Relaxed structures: Pnma ScAlO3(110) on R-3m Th3N4(0001)

2 cells of ScAlO3(110) on 7 of Th3N4(0001), with [001] along [41-50]; the film is strained by +4.0% and −0.1% in the plane and −0.9% along its normal. The learned potential PET-MAD placed the film on the substrate, for up to three pairs of terminations. DFT then relaxed up to 6 Å on each side of the interface, with the rest of the substrate held and the rest of the film rigid, and the same atoms of each slab alone.

The interface (36 Al, 56 N, 108 O, 36 Sc and 42 Th atoms), relaxed in r2SCAN+rVV10:
278
Lattice="-1.936 10.0598 0 -7.744 -6.7065 0 0 0 50.4" pbc="T T F"
N -7.761 -2.251 6.837
N -3.889 -2.251 6.837
N -5.825 1.102 6.837
N -1.953 1.102 6.837
N -7.761 4.456 6.837
N -3.889 4.456 6.837
N -1.953 7.809 6.837
Th -7.761 -4.488 7.408
Th -5.825 -1.134 7.408
Th -1.953 -1.134 7.408
Th -7.761 2.219 7.408
Th -3.889 2.219 7.408
Th -5.825 5.572 7.408
Th -1.953 5.572 7.408
N -5.803 -3.355 9.23
N -7.739 -0.002 9.23
N -3.867 -0.002 9.23
N -9.675 3.352 9.23
N -5.803 3.352 9.23
N -1.931 3.352 9.23
N -3.867 6.705 9.23
Th -7.758 -2.248 10.44
Th -3.887 -2.248 10.44
Th -5.822 1.105 10.44
Th -1.95 1.105 10.44
Th -7.758 4.459 10.44
Th -3.886 4.458 10.44
Th -1.95 7.812 10.44
N -7.744 -4.471 11.624
N -5.808 -1.118 11.624
N -1.936 -1.118 11.624
N -7.744 2.236 11.624
N -3.872 2.236 11.624
N -5.808 5.589 11.624
N -1.936 5.589 11.624
Th -5.808 -3.353 13.468
Th -7.744 0 13.468
Th -3.872 0 13.468
Th 0 0 13.468
Th -5.808 3.353 13.468
Th -1.936 3.353 13.468
Th -3.872 6.707 13.468
N -7.744 -2.235 14.043
N -3.872 -2.235 14.043
N -5.808 1.118 14.043
N -1.936 1.118 14.043
N -7.744 4.471 14.043
N -3.872 4.471 14.043
N -1.936 7.824 14.043
N -5.808 -3.353 15.919
N -7.744 0 15.919
N -3.872 0 15.919
N 0 0 15.919
N -5.808 3.353 15.919
N -1.936 3.353 15.919
N -3.872 6.707 15.919
Th -7.744 -2.235 16.495
Th -3.872 -2.235 16.495
Th -5.808 1.118 16.495
Th -1.936 1.118 16.495
Th -7.744 4.471 16.495
Th -3.872 4.471 16.495
Th -1.936 7.824 16.495
N -7.744 -4.471 18.338
N -5.808 -1.118 18.338
N -1.936 -1.118 18.338
N -7.744 2.236 18.338
N -3.872 2.236 18.338
N -5.808 5.589 18.338
N -1.936 5.589 18.338
Th -7.829 -0.084 19.541
Th -3.874 0.085 19.54
Th -1.811 3.282 19.494
Th -5.819 3.374 19.484
Th -3.939 6.814 19.486
Th -9.656 3.268 19.554
Th -5.778 -3.395 19.657
N -7.742 -2.389 20.506
N -2.113 7.775 20.587
N -3.678 -2.002 20.734
N -7.746 4.157 20.707
N -1.955 1.2 20.825
N -5.52 1.528 20.88
N -4.073 4.676 21.24
N -7.753 -0.042 22.071
N -5.583 -3.561 22.311
Th -5.827 -1.212 22.423
Th -7.609 2.193 22.409
Th -2.066 5.784 22.416
Th -7.632 -4.589 22.54
Th -2.175 -1.006 22.58
Th -3.871 2.3 22.644
Th -5.605 5.484 22.932
N -1.945 9.848 22.921
N -4.1 0.109 23.055
N -1.675 3.5 23.134
N -3.891 6.958 23.587
N -5.809 3.217 23.708
O -6.721 -1.963 24.399
O -1.47 6.22 24.739
O -7.891 1.93 24.773
O -7.448 -4.992 24.875
Sc -1.063 4.264 24.932
O -2.094 -0.051 25.009
Sc -1.904 9.713 24.983
O -3.454 4.593 25.087
Al -6.407 2.781 25.446
Al -3.251 6.407 25.381
Al -5.943 -1.901 25.928
Al -2.182 1.402 26.021
O -2.52 8.107 26.231
Sc -8.273 0.466 26.352
O -1.407 2.985 26.402
O -4.764 6.721 26.43
O -3.815 1.817 26.463
O -4.761 -0.829 26.643
O -5.497 -3.43 26.715
O -6.405 1.477 26.737
O -5.92 4.101 26.657
Sc -7.01 -4.789 26.814
Sc -2.721 -1.375 26.818
O -7.446 -1.576 26.877
O -8.505 3.317 26.898
Sc -3.811 3.881 26.908
O -2.274 5.512 27.234
O -1.304 0.535 27.319
Al -4.921 0.815 27.633
Al -5.936 5.856 27.61
Al -1.107 4.21 27.899
Al -2.085 9.185 27.912
O -8.605 1.144 28.333
O -7.603 -3.768 28.45
Sc -6.99 2.91 28.419
Sc -6.068 -2.045 28.648
O -3.544 8.293 28.613
O -2.552 3.299 28.668
O -4.517 5.131 28.728
O -4.083 -2.659 28.838
O -3.519 0.109 28.766
O -5.032 2.377 28.845
O -7.183 5.002 28.874
O -6.138 -0.023 28.973
Sc -2.81 6.357 29.057
Sc -1.911 1.367 29.17
O -7.522 -6.443 29.334
O -8.449 -1.406 29.337
Al -3.014 -1.403 29.815
Al -3.984 3.632 29.822
Al -6.86 -4.751 29.89
Al -7.824 0.308 29.855
O -6.228 -3.025 30.416
O -7.196 2.005 30.416
Sc -5.106 0.896 30.629
Sc -6.074 5.926 30.629
O -0.799 2.264 30.709
O -1.767 7.294 30.709
O -1.904 -0.176 30.877
O -3.43 2.147 30.916
O -2.872 4.854 30.877
O -4.398 7.177 30.916
O -4.391 -1.036 31.081
O -5.359 3.994 31.081
Sc -0.855 4.326 31.162
Sc -1.823 9.356 31.162
O -7.068 -0.575 31.377
O -8.036 4.455 31.377
Al -5.841 -1.938 31.941
Al -1.969 1.414 31.942
Al -6.809 3.092 31.941
Al -2.937 6.444 31.942
O -4.611 -3.296 32.508
O -5.578 1.734 32.508
Sc -3.083 -1.498 32.72
Sc -4.051 3.532 32.72
O -7.291 -2.838 32.8
O -8.259 2.192 32.8
O -0.505 0.684 32.966
O -2.035 3.003 33.01
O -1.473 5.713 32.966
O -3.003 8.033 33.01
O -3.141 0.567 33.173
O -4.109 5.597 33.173
Sc -6.576 -4.772 33.255
Sc -7.544 0.258 33.255
O -5.457 -0.85 33.469
O -6.425 4.18 33.469
Al -4.819 0.868 34.036
Al -0.946 4.22 34.035
Al -5.787 5.898 34.036
Al -1.914 9.25 34.035
O -3.214 -2.445 34.602
O -4.182 2.585 34.602
Sc -2.093 1.476 34.815
Sc -3.061 6.506 34.815
O -5.529 -3.862 34.895
O -6.497 1.168 34.895
O -8.16 -3.98 35.102
O -7.603 -1.272 35.062
O -9.128 1.05 35.102
O -8.571 3.757 35.062
Sc -5.585 -1.8 35.348
O -1.378 -0.456 35.266
Sc -6.553 3.23 35.348
O -2.346 4.574 35.266
O -4.055 0.005 35.562
O -5.023 5.035 35.562
Al -6.7 -4.712 36.128
Al -2.828 -1.358 36.126
Al -7.668 0.318 36.128
Al -3.796 3.672 36.126
O -2.565 2.314 36.693
O -3.533 7.343 36.693
Sc -1.038 4.112 36.905
Sc -2.006 9.142 36.905
O -4.278 -2.258 36.986
O -5.246 2.772 36.986
O -6.765 -3.124 37.196
O -6.204 -0.413 37.151
O -7.733 1.906 37.196
O -7.172 4.617 37.151
O -7.872 -5.559 37.359
O -8.84 -0.53 37.359
Sc -4.531 0.837 37.441
Sc -5.499 5.867 37.441
O -2.444 -0.27 37.655
O -3.412 4.76 37.655
Al -1.811 1.446 38.202
Al -2.779 6.476 38.202
Al -5.651 -1.911 38.261
Al -6.619 3.119 38.261
O -1.203 3.158 38.731
O -2.171 8.187 38.731
Sc -6.75 -4.669 38.931
Sc -7.718 0.361 38.931
O -3.477 1.746 39.119
O -4.445 6.776 39.119
O -5.122 -3.405 39.322
O -4.595 -0.652 39.268
O -6.09 1.625 39.322
O -5.563 4.377 39.268
O -7.071 -1.568 39.437
O -8.039 3.462 39.437
Sc -2.616 -1.234 39.468
Sc -3.584 3.796 39.468
O -1.057 0.511 39.672
O -2.025 5.541 39.672
Al -8.521 -2.473 40.182
Al -9.489 2.557 40.182
Al -4.677 0.927 40.481
Al -5.645 5.956 40.481
O -7.399 -3.903 40.734
O -8.367 1.127 40.734
Sc -5.834 -1.949 41.233
Sc -6.802 3.081 41.233
O -2.187 3.324 41.178
O -3.155 8.354 41.178
O -3.772 -2.421 41.426
O -3.139 0.213 41.384
O -4.739 2.609 41.426
O -4.107 5.243 41.384
Sc -1.434 1.399 41.471
Sc -2.402 6.429 41.471
O -5.904 0.024 41.63
O -6.872 5.054 41.63
O -8.212 -1.405 41.754
O -9.18 3.625 41.754
Al -6.588 -4.57 42.23
Al -2.67 -1.29 42.24
Al -7.556 0.46 42.23
Al -3.638 3.74 42.24
O -6.352 -2.906 42.927
O -7.32 2.124 42.927
O -0.454 2.042 43.168
O -1.422 7.072 43.168
Sc -0.788 3.992 43.302
Sc -1.756 9.021 43.302
O -1.747 -0.955 43.647
O -2.715 4.075 43.647

The strained slab of Pnma ScAlO3(110) alone (36 Al, 108 O and 36 Sc atoms), relaxed in r2SCAN+rVV10:
180
Lattice="-1.936 10.0598 0 -7.744 -6.7065 0 0 0 33.6" pbc="T T F"
O -6.92 -2.325 7.207
O -7.889 2.704 7.209
Sc -1.105 4.469 7.509
Sc -2.075 9.497 7.507
O -0.446 1.391 7.659
O -1.414 6.423 7.659
O -2.299 -0.355 7.917
O -3.267 4.674 7.917
Al -5.979 -1.978 8.595
Al -2.057 1.307 8.601
Al -6.947 3.052 8.596
Al -3.025 6.337 8.601
O -1.397 3.165 9.08
O -2.365 8.196 9.08
O -3.701 1.737 9.214
O -4.669 6.767 9.214
Sc -7.215 -4.67 9.351
O -4.877 -0.845 9.405
Sc -8.183 0.361 9.351
O -5.845 4.185 9.405
O -5.503 -3.478 9.456
O -6.471 1.551 9.456
Sc -2.81 -1.31 9.605
Sc -3.778 3.72 9.604
O -7.418 -1.554 9.674
O -8.384 3.476 9.677
O -1.237 0.635 10.095
O -2.205 5.665 10.095
Al -4.934 0.839 10.351
Al -5.902 5.869 10.351
Al -1.087 4.235 10.649
Al -2.055 9.265 10.649
O -7.584 -3.78 11.159
O -8.553 1.25 11.16
Sc -6.031 -2.031 11.364
Sc -6.999 2.999 11.364
O -2.537 3.331 11.398
O -3.505 8.361 11.398
O -3.515 0.135 11.508
O -4.483 5.165 11.508
O -4.047 -2.614 11.574
O -5.015 2.416 11.574
O -6.13 0.017 11.72
O -7.098 5.048 11.72
Sc -1.891 1.404 11.901
Sc -2.859 6.434 11.901
O -7.441 -6.423 12.105
O -8.408 -1.394 12.105
Al -6.83 -4.711 12.63
Al -2.989 -1.356 12.572
Al -7.798 0.319 12.63
Al -3.957 3.674 12.572
O -6.2 -2.996 13.182
O -7.168 2.034 13.182
Sc -5.079 0.926 13.395
Sc -6.047 5.955 13.395
O -0.771 2.293 13.475
O -1.739 7.323 13.475
O -1.877 -0.147 13.643
O -2.845 4.883 13.643
O -3.402 2.176 13.682
O -4.37 7.206 13.682
O -4.364 -1.006 13.847
O -5.332 4.024 13.847
Sc -8.572 -2.351 13.928
Sc -9.54 2.679 13.928
O -7.041 -0.546 14.142
O -8.009 4.484 14.142
Al -5.814 -1.908 14.707
Al -1.942 1.443 14.708
Al -6.782 3.121 14.707
Al -2.91 6.473 14.708
O -4.583 -3.267 15.273
O -5.551 1.763 15.273
Sc -3.056 -1.469 15.486
Sc -4.024 3.561 15.486
O -7.264 -2.809 15.566
O -8.232 2.221 15.566
O -0.478 0.713 15.731
O -1.446 5.743 15.731
O -2.007 3.032 15.776
O -2.975 8.062 15.776
O -3.114 0.596 15.939
O -4.082 5.626 15.939
Sc -6.549 -4.743 16.021
Sc -7.517 0.287 16.021
O -5.43 -0.821 16.235
O -6.398 4.209 16.235
Al -4.791 0.897 16.801
Al -0.919 4.249 16.8
Al -5.759 5.927 16.801
Al -1.887 9.279 16.8
O -3.187 -2.416 17.367
O -4.155 2.614 17.367
Sc -2.066 1.506 17.58
Sc -3.034 6.535 17.58
O -5.502 -3.833 17.661
O -6.47 1.197 17.661
O -7.575 -1.243 17.828
O -8.543 3.787 17.828
O -8.133 -3.95 17.868
O -9.101 1.079 17.868
O -1.351 -0.426 18.032
O -2.319 4.603 18.032
Sc -5.558 -1.771 18.114
Sc -6.526 3.259 18.114
O -4.027 0.034 18.328
O -4.995 5.064 18.328
Al -6.673 -4.683 18.894
Al -2.801 -1.329 18.892
Al -7.641 0.347 18.894
Al -3.769 3.701 18.892
O -2.538 2.343 19.459
O -3.506 7.373 19.459
Sc -1.01 4.141 19.671
Sc -1.978 9.171 19.671
O -4.251 -2.229 19.751
O -5.219 2.801 19.751
O -6.176 -0.384 19.917
O -7.144 4.646 19.917
O -6.738 -3.095 19.962
O -7.706 1.935 19.962
O -7.844 -5.53 20.125
O -8.812 -0.5 20.125
Sc -4.504 0.867 20.207
Sc -5.472 5.896 20.207
O -2.416 -0.241 20.421
O -3.384 4.789 20.421
Al -5.624 -1.882 21.027
Al -1.784 1.475 20.968
Al -6.592 3.148 21.027
Al -2.752 6.505 20.968
O -1.176 3.187 21.497
O -2.144 8.216 21.497
Sc -6.723 -4.64 21.697
Sc -7.691 0.39 21.697
O -3.449 1.776 21.885
O -4.417 6.806 21.885
O -4.567 -0.623 22.033
O -5.535 4.407 22.033
O -5.095 -3.376 22.088
O -6.063 1.654 22.088
O -7.043 -1.539 22.203
Sc -2.588 -1.205 22.234
O -8.011 3.491 22.203
Sc -3.556 3.825 22.234
O -1.029 0.54 22.438
O -1.997 5.57 22.438
Al -8.493 -2.444 22.948
Al -9.461 2.586 22.948
Al -4.65 0.956 23.247
Al -5.618 5.986 23.247
O -7.372 -3.874 23.5
O -8.339 1.156 23.5
O -2.16 3.353 23.944
O -3.128 8.383 23.944
Sc -5.807 -1.92 23.999
Sc -6.775 3.11 23.999
O -3.744 -2.392 24.192
O -3.112 0.242 24.15
Sc -1.406 1.429 24.236
O -4.712 2.638 24.192
O -4.08 5.272 24.15
Sc -2.374 6.458 24.236
O -5.877 0.053 24.396
O -6.845 5.083 24.396
O -8.185 -1.376 24.52
O -9.153 3.654 24.52
Al -6.561 -4.541 24.996
Al -2.643 -1.261 25.006
Al -7.529 0.489 24.996
Al -3.611 3.769 25.006
O -6.324 -2.877 25.692
O -7.293 2.153 25.692
O -0.427 2.071 25.934
O -1.395 7.101 25.934
Sc -8.504 -2.686 26.067
Sc -9.472 2.344 26.067
O -1.72 -0.926 26.413
O -2.688 4.104 26.413

The interface (36 Al, 56 N, 108 O, 36 Sc and 42 Th atoms), relaxed in r2SCAN+rVV10:
278
Lattice="-1.936 10.0598 0 -7.744 -6.7065 0 0 0 50.4" pbc="T T F"
N -7.761 -2.251 6.88
N -3.889 -2.251 6.88
N -5.825 1.102 6.88
N -1.953 1.102 6.88
N -7.761 4.456 6.88
N -3.889 4.456 6.88
N -1.953 7.809 6.88
Th -7.761 -4.488 7.451
Th -5.825 -1.134 7.451
Th -1.953 -1.134 7.451
Th -7.761 2.219 7.451
Th -3.889 2.219 7.451
Th -5.825 5.572 7.451
Th -1.953 5.572 7.451
N -5.803 -3.355 9.274
N -7.739 -0.002 9.274
N -3.867 -0.002 9.274
N -9.675 3.352 9.274
N -5.803 3.352 9.274
N -1.931 3.352 9.274
N -3.867 6.705 9.274
Th -7.758 -2.248 10.483
Th -3.887 -2.248 10.483
Th -5.822 1.105 10.483
Th -1.95 1.105 10.483
Th -7.758 4.459 10.483
Th -3.886 4.458 10.483
Th -1.95 7.812 10.483
N -7.744 -4.471 11.667
N -5.808 -1.118 11.667
N -1.936 -1.118 11.667
N -7.744 2.236 11.667
N -3.872 2.236 11.667
N -5.808 5.589 11.667
N -1.936 5.589 11.667
Th -5.808 -3.353 13.511
Th -7.744 0 13.511
Th -3.872 0 13.511
Th 0 0 13.511
Th -5.808 3.353 13.511
Th -1.936 3.353 13.511
Th -3.872 6.707 13.511
N -7.744 -2.235 14.086
N -3.872 -2.235 14.086
N -5.808 1.118 14.086
N -1.936 1.118 14.086
N -7.744 4.471 14.086
N -3.872 4.471 14.086
N -1.936 7.824 14.086
N -5.808 -3.353 15.962
N -7.744 0 15.962
N -3.872 0 15.962
N 0 0 15.962
N -5.808 3.353 15.962
N -1.936 3.353 15.962
N -3.872 6.707 15.962
Th -7.744 -2.235 16.538
Th -3.872 -2.235 16.538
Th -5.808 1.118 16.538
Th -1.936 1.118 16.538
Th -7.744 4.471 16.538
Th -3.872 4.471 16.538
Th -1.936 7.824 16.538
N -7.744 -4.471 18.381
N -5.808 -1.118 18.381
N -1.936 -1.118 18.381
N -7.744 2.236 18.381
N -3.872 2.236 18.381
N -5.808 5.589 18.381
N -1.936 5.589 18.381
Th -7.787 0.013 19.531
Th -3.802 0.02 19.515
Th -5.821 -3.251 19.605
Th -1.882 3.334 19.623
Th -5.847 3.451 19.565
Th -2.001 9.92 19.566
Th -3.808 6.58 19.655
N -1.978 7.721 20.526
N -7.733 -2.06 20.554
N -1.874 0.896 20.635
N -4.05 4.367 20.644
N -4.078 -2.054 21.048
N -5.613 1.162 21.088
N -7.381 4.874 21.133
N -1.925 3.256 22.237
Th -3.935 2.37 22.381
Th -7.734 -4.693 22.51
Th -1.782 -1.278 22.561
Th -5.571 -0.855 22.612
Th -1.621 5.428 22.629
N -3.729 6.509 22.678
Th -5.806 5.717 22.756
N -9.408 3.036 22.883
N -6.871 -2.685 23.196
N -3.511 0.258 23.235
N -7.688 0.133 23.615
Th -7.481 2.381 23.676
N -5.379 3.652 23.922
O -4.415 -2.454 24.357
O -1.051 1.625 24.554
O -6.064 -4.92 24.886
O -1.99 -1.31 25.018
O -1.532 5.04 25.033
Sc -6.375 -2.875 25.066
Sc -2.754 0.68 25.065
O -5.369 1.315 25.212
Al -8.181 -0.294 25.364
Al -4.804 3.027 25.661
Al -3.542 -1.976 25.799
Al -7.659 -5.281 25.879
O -8.39 1.416 26.031
O -4.494 4.751 26.313
O -6.919 -1.104 26.373
O -3.212 2.338 26.399
Sc -6.568 5.023 26.605
Sc -2.67 8.302 26.608
O -7.77 -3.634 26.678
O -3.837 -0.396 26.701
Sc -1.979 4.062 26.725
O -5.071 -2.931 26.859
O -1.222 0.486 26.906
Sc -5.71 0.507 26.963
O -8.398 4.016 27.052
O -4.475 7.347 27.058
O -6.069 2.859 27.155
O -2.19 6.19 27.281
Al -6.759 -2.504 27.812
Al -2.843 0.849 27.832
Al -7.803 2.441 27.822
Al -3.946 5.756 27.827
O -1.817 8.776 28.424
O -5.72 5.432 28.458
O -7.185 0.851 28.568
O -3.303 4.19 28.62
Sc -7.725 -5.544 28.681
Sc -3.836 -2.208 28.651
O -8.366 -2.177 28.781
O -4.512 1.171 28.754
O -5.745 -1.34 28.879
O -1.895 1.972 28.948
O -6.408 -3.942 29.043
O -2.534 -0.599 29.051
Sc -8.981 -0.197 29.1
Sc -5.071 3.198 29.105
O -7.423 3.536 29.363
O -3.586 6.902 29.387
Al -5.884 0.275 29.876
Al -1.995 3.624 29.85
Al -6.854 5.289 29.932
Al -2.981 8.633 29.929
O -4.344 -3.026 30.473
O -0.472 0.327 30.473
Sc -6.671 -2.605 30.685
Sc -2.799 0.749 30.685
O -9.21 1.135 30.766
O -5.338 4.488 30.766
O -5.979 1.887 30.933
O -2.107 5.24 30.933
O -7.215 -0.585 30.973
O -3.343 2.768 30.973
O -4.556 -0.327 31.137
O -0.684 3.026 31.137
Sc -7.89 2.72 31.219
Sc -4.018 6.073 31.219
O -6.041 -4.975 31.433
O -2.169 -1.621 31.433
Al -7.847 -5.286 31.997
Al -3.975 -1.933 31.997
Al -8.816 -0.257 31.999
Al -4.944 3.096 31.999
O -5.783 -2.239 32.564
O -1.911 1.114 32.564
Sc -5.87 0.119 32.776
Sc -1.998 3.472 32.776
O -9.201 3.169 32.856
O -5.329 6.522 32.856
O -6.546 3.428 33.022
O -2.674 6.781 33.022
O -7.782 0.951 33.067
O -3.91 4.304 33.067
O -8.419 -1.648 33.23
O -4.548 1.706 33.23
Sc -7.087 5.445 33.312
Sc -3.215 8.798 33.312
O -7.476 -4.194 33.526
O -3.604 -0.841 33.526
Al -6.915 -2.449 34.092
Al -3.043 0.904 34.092
Al -7.884 2.58 34.091
Al -4.012 5.933 34.091
O -6.353 -0.706 34.658
O -2.481 2.647 34.658
Sc -8.681 -0.285 34.871
Sc -4.808 3.068 34.871
O -5.411 -3.252 34.951
O -1.539 0.101 34.951
O -7.988 4.207 35.119
O -4.116 7.56 35.119
O -9.224 1.735 35.159
O -5.352 5.088 35.159
O -6.565 1.993 35.323
O -2.693 5.346 35.323
Sc -7.963 -5.02 35.404
Sc -4.091 -1.667 35.404
O -8.05 -2.655 35.619
O -4.178 0.698 35.619
Al -5.984 0.387 36.183
Al -2.112 3.74 36.183
Al -6.953 5.416 36.185
Al -3.081 8.769 36.185
O -7.792 0.081 36.75
O -3.92 3.434 36.75
O -5.402 -1.218 37.042
O -1.53 2.136 37.042
Sc -7.879 2.439 36.962
Sc -4.007 5.792 36.962
O -6.619 -4.312 37.208
O -2.747 -0.959 37.208
O -3.983 -3.436 37.253
O -0.111 -0.083 37.253
O -6.557 4.025 37.415
O -2.684 7.379 37.415
Sc -7.16 -2.295 37.497
Sc -3.288 1.058 37.497
O -5.613 1.479 37.711
O -1.741 4.832 37.711
Al -7.945 -5.154 38.316
Al -4.073 -1.801 38.316
Al -8.915 -0.133 38.266
Al -5.043 3.22 38.266
O -8.335 1.633 38.849
O -4.463 4.986 38.849
Sc -6.757 5.361 39.032
Sc -2.885 8.714 39.032
O -7.428 -0.937 39.117
O -3.556 2.416 39.117
O -8.08 -3.509 39.217
O -4.208 -0.156 39.217
O -5.433 -2.707 39.383
O -1.561 0.646 39.383
O -6.613 -5.717 39.6
O -2.741 -2.364 39.6
Sc -6.123 0.659 39.557
Sc -2.251 4.012 39.557
O -6.161 3.081 39.779
O -2.289 6.435 39.779
Al -7.1 -2.381 40.308
Al -3.228 0.972 40.308
Al -7.911 2.787 40.427
Al -4.039 6.14 40.427
O -5.844 5.811 41
O -1.972 9.165 41
O -7.37 1.198 41.241
O -3.498 4.551 41.241
Sc -4.273 -2.062 41.313
O -6.085 -1.165 41.35
O -4.821 1.331 41.312
Sc -0.401 1.292 41.313
O -2.212 2.188 41.35
O -0.949 4.684 41.312
O -6.857 -3.855 41.584
O -2.985 -0.501 41.584
Sc -5.187 3.366 41.666
Sc -1.315 6.719 41.666
O -7.244 3.822 42.068
O -3.372 7.175 42.068
Al -5.273 -4.486 42.169
Al -1.401 -1.132 42.169
Al -6.233 0.316 42.439
Al -2.361 3.67 42.439
O -5.035 -3 43.056
Sc -7.246 -2.311 43.144
O -1.163 0.353 43.056
Sc -3.374 1.042 43.144
O -7.744 -0.352 43.21
O -3.872 3.001 43.21
O -4.994 0.215 43.666
O -1.122 3.568 43.666

The strained slab of Pnma ScAlO3(110) alone (36 Al, 108 O and 36 Sc atoms), relaxed in r2SCAN+rVV10:
180
Lattice="-1.936 10.0598 0 -7.744 -6.7065 0 0 0 33.6" pbc="T T F"
O -4.898 -1.682 7.23
O -1.026 1.672 7.23
O -6.02 -4.463 7.692
Sc -6.521 -2.507 7.739
O -2.147 -1.11 7.692
Sc -2.65 0.846 7.739
O -4.855 1.544 7.845
O -0.983 4.898 7.845
Al -7.535 -5.13 8.453
Al -3.663 -1.776 8.453
Al -8.484 -0.325 8.723
Al -4.612 3.028 8.723
O -8.444 1.426 8.83
O -4.571 4.779 8.83
Sc -6.637 5.23 9.221
Sc -2.765 8.583 9.221
O -6.902 -0.955 9.309
O -3.03 2.399 9.31
O -7.68 -3.643 9.541
O -3.808 -0.29 9.541
O -5.068 -2.79 9.586
Sc -5.625 0.611 9.577
O -1.196 0.564 9.586
Sc -1.752 3.964 9.576
O -8.331 4.051 9.654
O -4.459 7.403 9.654
O -5.984 2.801 9.892
O -2.112 6.155 9.891
Al -7.793 2.459 10.457
Al -3.921 5.812 10.457
Al -6.662 -2.428 10.579
Al -2.79 0.925 10.579
O -5.67 5.516 11.114
O -1.798 8.869 11.114
Sc -7.64 -5.473 11.331
Sc -3.768 -2.12 11.331
O -7.15 0.909 11.288
O -3.278 4.262 11.287
O -8.332 -2.1 11.506
O -4.46 1.253 11.506
O -5.685 -1.299 11.675
O -1.813 2.054 11.676
O -6.337 -3.874 11.772
O -2.465 -0.521 11.772
Sc -8.943 -0.106 11.859
Sc -5.07 3.247 11.859
O -7.367 3.616 12.044
O -3.495 6.97 12.044
Al -5.822 0.347 12.574
Al -1.95 3.7 12.574
Al -6.788 5.383 12.626
Al -2.916 8.736 12.626
O -4.279 -2.935 13.181
O -0.407 0.418 13.181
Sc -6.607 -2.513 13.394
Sc -2.735 0.84 13.394
O -9.145 1.226 13.474
O -5.273 4.579 13.474
O -5.914 1.978 13.642
O -2.042 5.332 13.642
O -7.151 -0.494 13.682
O -3.279 2.86 13.682
O -4.492 -0.236 13.846
O -0.62 3.118 13.846
Sc -7.825 2.812 13.927
Sc -3.953 6.165 13.927
O -5.976 -4.883 14.142
O -2.104 -1.53 14.142
Al -7.782 -5.195 14.706
Al -3.91 -1.841 14.706
Al -8.751 -0.166 14.708
Al -4.879 3.187 14.708
O -5.718 -2.148 15.273
O -1.846 1.206 15.273
Sc -5.805 0.21 15.485
Sc -1.933 3.564 15.485
O -9.136 3.26 15.565
O -5.264 6.614 15.565
O -6.482 3.519 15.731
O -2.61 6.872 15.731
O -7.717 1.042 15.776
O -3.845 4.395 15.776
O -8.355 -1.556 15.938
O -4.483 1.797 15.938
Sc -7.022 5.536 16.021
Sc -3.15 8.89 16.021
O -7.411 -4.103 16.235
O -3.539 -0.749 16.235
Al -6.85 -2.358 16.801
Al -2.978 0.995 16.801
Al -7.82 2.671 16.8
Al -3.948 6.025 16.8
O -6.288 -0.615 17.367
O -2.416 2.738 17.367
Sc -8.616 -0.194 17.58
Sc -4.744 3.16 17.58
O -5.346 -3.161 17.66
O -1.474 0.193 17.66
O -7.923 4.298 17.828
O -4.051 7.651 17.828
O -9.159 1.826 17.867
O -5.287 5.179 17.867
O -6.501 2.084 18.032
O -2.629 5.437 18.032
Sc -7.898 -4.928 18.113
Sc -4.026 -1.575 18.113
O -7.985 -2.563 18.327
O -4.113 0.79 18.327
Al -5.919 0.478 18.892
Al -2.047 3.831 18.892
Al -6.888 5.507 18.893
Al -3.016 8.86 18.893
O -7.727 0.172 19.458
O -3.855 3.525 19.458
Sc -7.814 2.53 19.671
Sc -3.942 5.883 19.671
O -5.337 -1.126 19.751
O -1.465 2.227 19.751
O -6.554 -4.221 19.916
O -2.682 -0.868 19.916
O -3.918 -3.345 19.961
O -0.046 0.008 19.961
O -6.492 4.117 20.124
O -2.62 7.47 20.124
Sc -7.095 -2.204 20.206
Sc -3.223 1.15 20.206
O -5.548 1.571 20.42
O -1.676 4.924 20.42
Al -7.88 -5.063 21.025
Al -4.008 -1.709 21.025
Al -8.851 -0.041 20.975
Al -4.979 3.312 20.975
O -8.27 1.725 21.558
O -4.398 5.078 21.558
Sc -6.693 5.453 21.74
Sc -2.821 8.806 21.74
O -7.364 -0.846 21.826
O -3.492 2.508 21.826
O -8.016 -3.418 21.926
O -4.144 -0.065 21.926
O -5.368 -2.616 22.091
O -1.496 0.738 22.091
O -6.549 -5.626 22.308
O -2.677 -2.273 22.308
Sc -6.058 0.75 22.266
Sc -2.186 4.104 22.266
O -6.096 3.173 22.487
O -2.224 6.526 22.487
Al -7.035 -2.29 23.016
Al -3.163 1.063 23.016
Al -7.846 2.878 23.136
Al -3.974 6.231 23.136
O -5.779 5.903 23.709
O -1.907 9.256 23.709
O -7.305 1.289 23.949
O -3.433 4.643 23.949
Sc -4.208 -1.97 24.022
O -8.629 -1.931 24.02
O -4.757 1.422 24.02
Sc -0.336 1.383 24.022
O -6.02 -1.074 24.058
O -2.148 2.279 24.058
O -6.792 -3.763 24.293
O -2.92 -0.41 24.293
Sc -8.994 0.104 24.374
Sc -5.122 3.458 24.374
O -7.179 3.914 24.777
O -3.307 7.267 24.777
Al -5.208 -4.394 24.878
Al -1.336 -1.041 24.878
Al -6.168 0.408 25.148
Al -2.296 3.761 25.148
O -4.97 -2.909 25.765
O -1.098 0.444 25.765
Sc -7.181 -2.22 25.853
O -7.679 -0.26 25.919
Sc -3.309 1.133 25.853
O -3.807 3.093 25.919
O -4.929 0.306 26.375
O -1.057 3.659 26.375
